Relaxed crystal structures

PaAs2 (P4/nmm), relaxed in PBE:
{"group": "P4/nmm", "origin": 2, "cell": {"a": 4.014, "c": 8.159}, "sites": [["Pa", "2c", 0.25, 0.25, 0.2806], ["As", "2a", 0.75, 0.25, 0], ["As", "2c", 0.25, 0.25, 0.6408]]}

PaAs (Fm-3m), relaxed in PBE:
{"group": "Fm-3m", "cell": {"a": 5.789}, "sites": [["Pa", "4a", 0, 0, 0], ["As", "4b", 0.5, 0.5, 0.5]]}

Pa3As4 (I-43d), relaxed in PBE:
{"group": "I-43d", "cell": {"a": 8.568}, "sites": [["Pa", "12a", 0.375, 0, 0.25], ["As", "16c", 0.079, 0.079, 0.079]]}

Pa3Sb4 (I-43d), relaxed in PBE:
{"group": "I-43d", "cell": {"a": 9.167}, "sites": [["Pa", "12a", 0.375, 0, 0.25], ["Sb", "16c", 0.0794, 0.0794, 0.0794]]}

KPa2As3 (P-3m1), relaxed in PBE:
{"group": "P-3m1", "cell": {"a": 4.164, "c": 11.18}, "sites": [["K", "1a", 0, 0, 0], ["As", "2d", "1/3", "2/3", 0.2137], ["Pa", "2d", "2/3", "1/3", 0.3495], ["As", "1b", 0, 0, 0.5]]}

NaPa2As3 (P-3m1), relaxed in PBE:
{"group": "P-3m1", "cell": {"a": 4.137, "c": 10.38}, "sites": [["Na", "1a", 0, 0, 0], ["As", "2d", "1/3", "2/3", 0.1894], ["Pa", "2d", "2/3", "1/3", 0.3366], ["As", "1b", 0, 0, 0.5]]}

CsPa2As3 (P-3m1), relaxed in PBE:
{"group": "P-3m1", "cell": {"a": 4.183, "c": 11.885}, "sites": [["Cs", "1a", 0, 0, 0], ["As", "2d", "1/3", "2/3", 0.2322], ["Pa", "2d", "2/3", "1/3", 0.3592], ["As", "1b", 0, 0, 0.5]]}

Cs2Pa6As9 (P-31m), relaxed in PBE:
{"group": "P-31m", "cell": {"a": 7.195, "c": 12.068}, "sites": [["Cs", "2c", "1/3", "2/3", 0], ["As", "6k", 0.3331, 0, 0.2351], ["Pa", "6k", 0.667, 0, 0.3581], ["As", "1b", 0, 0, 0.5], ["As", "2d", "1/3", "2/3", 0.5]]}

RbPa2As3 (P-3m1), relaxed in PBE:
{"group": "P-3m1", "cell": {"a": 4.177, "c": 11.506}, "sites": [["Rb", "1a", 0, 0, 0], ["As", "2d", "1/3", "2/3", 0.2229], ["Pa", "2d", "2/3", "1/3", 0.3543], ["As", "1b", 0, 0, 0.5]]}

CsLa2Pa2As5 (R-3m), relaxed in PBE:
{"group": "R-3m", "cell": {"a": 4.279, "c": 56.737}, "sites": [["Cs", "3a", 0, 0, 0], ["As", "6c", 0, 0, 0.2847], ["Pa", "6c", 0, 0, 0.4073], ["As", "6c", 0, 0, 0.1017], ["La", "6c", 0, 0, 0.1977], ["As", "3b", 0, 0, 0.5]]}

CsPa2Sc2As5 (R-3m), relaxed in PBE:
{"group": "R-3m", "cell": {"a": 4.103, "c": 53.684}, "sites": [["Cs", "3a", 0, 0, 0], ["As", "6c", 0, 0, 0.2819], ["Pa", "6c", 0, 0, 0.4138], ["As", "6c", 0, 0, 0.1113], ["Sc", "6c", 0, 0, 0.1934], ["As", "3b", 0, 0, 0.5]]}

KLa2Pa2As5 (R-3m), relaxed in PBE:
{"group": "R-3m", "cell": {"a": 4.268, "c": 54.577}, "sites": [["K", "3a", 0, 0, 0], ["As", "6c", 0, 0, 0.2897], ["Pa", "6c", 0, 0, 0.4034], ["As", "6c", 0, 0, 0.099], ["La", "6c", 0, 0, 0.199], ["As", "3b", 0, 0, 0.5]]}

KPa4Sb5 (R-3m), relaxed in PBE:
{"group": "R-3m", "cell": {"a": 4.388, "c": 57.406}, "sites": [["K", "3a", 0, 0, 0], ["Sb", "6c", 0, 0, 0.2895], ["Pa", "6c", 0, 0, 0.4069], ["Sb", "6c", 0, 0, 0.1047], ["Pa", "6c", 0, 0, 0.1975], ["Sb", "3b", 0, 0, 0.5]]}

CsPa3As4 (R-3m), relaxed in PBE:
{"group": "R-3m", "cell": {"a": 4.156, "c": 45.697}, "sites": [["Cs", "3a", 0, 0, 0], ["As", "6c", 0, 0, 0.3938], ["Pa", "6c", 0, 0, 0.2393], ["As", "6c", 0, 0, 0.1302], ["Pa", "3b", 0, 0, 0.5]]}
